Relaxed surfaces of SbTaO4 (Pbcn)

Miller indices refer to the conventional cell with roughly a = 5.2 Å, b = 12.4 Å, c = 5.1 Å. A slab's termination, or an adsorbate's site, needn't be the most stable one. Unless it was free, the lattice is the bulk crystal's, which may come from another functional.

A (110) slab (48 O, 12 Sb and 12 Ta atoms), relaxed in r2SCAN+rVV10 with the first 24 atoms held:
72
Lattice="5.1379 0 0 0 13.4627 0 0 0 28.2056" pbc="T T F"
O 2.085 0.06 12.24
O 0.484 6.791 12.24
Sb 1.284 1.979 12.554
Sb 1.284 8.71 12.554
O 2.827 4.993 12.883
O 4.88 11.724 12.883
O 0.258 4.144 13.238
O 2.311 10.875 13.238
Ta 1.284 5.788 13.775
Ta 1.284 12.52 13.775
O 0.484 0.854 14.141
O 3.053 2.423 14.065
O 2.085 7.585 14.141
O 4.654 9.154 14.065
Ta 3.853 4.22 14.431
Ta 3.853 10.951 14.431
O 4.88 5.864 14.968
O 2.827 12.595 14.968
O 2.311 5.015 15.323
O 0.258 11.747 15.323
Sb 3.853 1.298 15.652
Sb 3.853 8.029 15.652
O 4.654 3.217 15.966
O 3.053 9.948 15.966
O 0.535 4.661 7.641
O 2.034 11.392 7.641
Sb 1.059 6.617 7.983
Sb 1.51 13.349 7.983
O 2.983 2.808 8.13
O 4.724 9.539 8.13
O 0.476 1.867 8.584
O 2.093 8.598 8.584
Ta 1.415 3.597 8.905
Ta 1.154 10.328 8.905
O 3.024 0.301 9.256
O 4.683 7.033 9.256
O 2.128 5.562 9.395
O 0.441 12.293 9.395
Ta 3.966 2.164 9.703
Ta 3.741 8.895 9.703
O 5.057 3.66 10.218
O 2.65 10.391 10.218
O 2.481 2.998 10.593
O 0.088 9.729 10.593
Sb 3.791 5.861 10.844
Sb 3.916 12.592 10.844
O 4.632 1.01 11.18
O 3.075 7.741 11.18
O 2.063 2.267 17.026
O 0.506 8.999 17.026
Sb 1.347 4.147 17.361
Sb 1.222 10.879 17.361
O 5.05 0.279 17.612
O 2.657 7.01 17.612
O 0.081 6.348 17.988
O 2.488 13.08 17.988
Ta 1.397 1.113 18.502
Ta 1.172 7.844 18.502
O 3.01 4.447 18.81
O 4.697 11.178 18.81
O 0.455 2.975 18.95
O 2.114 9.707 18.95
Ta 3.723 6.411 19.3
Ta 3.984 13.143 19.3
O 3.044 1.41 19.621
O 4.662 8.141 19.621
O 0.414 0.469 20.075
O 2.155 7.2 20.075
Sb 4.079 3.391 20.223
Sb 3.628 10.122 20.223
O 4.603 5.347 20.565
O 3.104 12.079 20.565

A (010) slab (16 O, 4 Sb and 4 Ta atoms), relaxed in r2SCAN+rVV10 with the first 8 atoms held:
24
Lattice="5.1379 0 0 0 5.1911 0 0 0 25.8451" pbc="T T F"
Ta 3.853 0 10.667
Sb 1.284 2.596 12.011
O 3.053 1.03 12.184
O 4.654 4.161 12.184
O 0.484 1.565 13.661
O 2.085 3.626 13.661
Sb 3.853 0 13.834
Ta 1.284 2.596 15.178
O 0.44 1.227 7.706
O 2.129 3.964 7.706
Sb 3.853 2.596 7.849
Ta 1.284 0 8.788
O 2.971 1.226 9.17
O 4.736 3.965 9.17
O 0.325 0.978 10.375
O 2.244 4.213 10.375
O 2.894 1.618 15.471
O 4.813 3.573 15.471
O 0.402 1.37 16.675
O 2.167 3.821 16.675
Ta 3.853 2.596 17.058
Sb 1.284 0 17.996
O 3.009 1.369 18.139
O 4.698 3.822 18.139

A (110) slab (80 O, 20 Sb and 20 Ta atoms), relaxed in r2SCAN+rVV10 with the first 48 atoms held:
120
Lattice="5.1379 0 0 0 13.4627 0 0 0 37.7849" pbc="T T F"
O 0.484 0.854 14.141
O 2.085 7.585 14.141
Ta 3.853 4.22 14.431
Ta 3.853 10.951 14.431
O 4.88 5.864 14.968
O 2.827 12.595 14.968
O 2.311 5.015 15.323
O 0.258 11.747 15.323
Sb 3.853 1.298 15.652
Sb 3.853 8.029 15.652
O 4.654 3.217 15.966
O 3.053 9.948 15.966
O 2.085 2.061 17.029
O 0.484 8.793 17.029
Sb 1.284 3.981 17.344
Sb 1.284 10.712 17.344
O 4.88 0.263 17.673
O 2.827 6.994 17.673
O 0.258 6.146 18.027
O 2.311 12.877 18.027
Ta 1.284 1.059 18.565
Ta 1.284 7.79 18.565
O 0.484 2.856 18.93
O 3.053 4.424 18.855
O 2.085 9.587 18.93
O 4.654 11.156 18.855
Ta 3.853 6.221 19.22
Ta 3.853 12.953 19.22
O 2.827 1.134 19.758
O 4.88 7.866 19.758
O 0.258 0.286 20.112
O 2.311 7.017 20.112
Sb 3.853 3.299 20.441
Sb 3.853 10.031 20.441
O 4.654 5.219 20.756
O 3.053 11.95 20.756
O 2.085 4.063 21.819
O 0.484 10.794 21.819
Sb 1.284 5.982 22.133
Sb 1.284 12.713 22.133
O 4.88 2.265 22.462
O 2.827 8.996 22.462
O 2.311 1.416 22.817
O 0.258 8.147 22.817
Ta 1.284 3.06 23.354
Ta 1.284 9.792 23.354
O 3.053 6.426 23.644
O 4.654 13.157 23.644
O 0.562 4.388 7.634
O 2.007 11.119 7.634
Sb 1.055 6.352 7.959
Sb 1.514 13.083 7.959
O 3.005 2.558 8.125
O 4.702 9.29 8.125
O 0.498 1.604 8.541
O 2.071 8.335 8.541
Ta 1.436 3.325 8.898
Ta 1.133 10.056 8.898
O 3.041 0.035 9.184
O 4.666 6.766 9.184
O 2.122 5.293 9.415
O 0.447 12.024 9.415
Ta 4.007 1.875 9.682
Ta 3.7 8.607 9.682
O 5.098 3.361 10.218
O 2.608 10.092 10.218
O 2.528 2.732 10.601
O 0.041 9.464 10.601
Sb 3.738 5.59 10.808
Sb 3.969 12.321 10.808
O 4.661 0.709 11.099
O 3.046 7.441 11.099
O 2.139 0.081 12.314
O 0.43 6.813 12.314
Sb 1.419 1.973 12.571
Sb 1.15 8.704 12.571
O 2.806 4.978 12.854
O 4.901 11.71 12.854
O 0.238 4.156 13.241
O 2.331 10.887 13.241
Ta 1.266 5.817 13.761
Ta 1.303 12.549 13.761
O 3.021 2.418 14.021
O 4.686 9.149 14.021
O 0.452 4.862 23.764
O 2.117 11.594 23.764
Ta 3.835 1.463 24.024
Ta 3.872 8.194 24.024
O 2.807 3.124 24.544
O 4.9 9.856 24.544
O 0.237 2.302 24.931
O 2.332 9.033 24.931
Sb 3.988 5.307 25.214
Sb 3.719 12.038 25.214
O 2.999 0.467 25.471
O 4.708 7.199 25.471
O 2.092 6.571 26.686
O 0.477 13.302 26.686
Sb 1.169 1.69 26.977
Sb 1.4 8.422 26.977
O 5.097 4.548 27.184
O 2.61 11.279 27.184
O 2.529 3.919 27.567
O 0.04 10.65 27.567
Ta 1.438 5.405 28.103
Ta 1.131 12.136 28.103
O 4.69 1.987 28.37
O 3.016 8.719 28.37
O 2.097 0.514 28.601
O 0.472 7.245 28.601
Ta 4.005 3.955 28.887
Ta 3.702 10.686 28.887
O 3.067 5.676 29.243
O 4.64 12.408 29.243
O 0.436 4.722 29.66
O 2.133 11.453 29.66
Sb 3.624 0.928 29.826
Sb 4.083 7.659 29.826
O 3.131 2.892 30.151
O 4.576 9.624 30.151
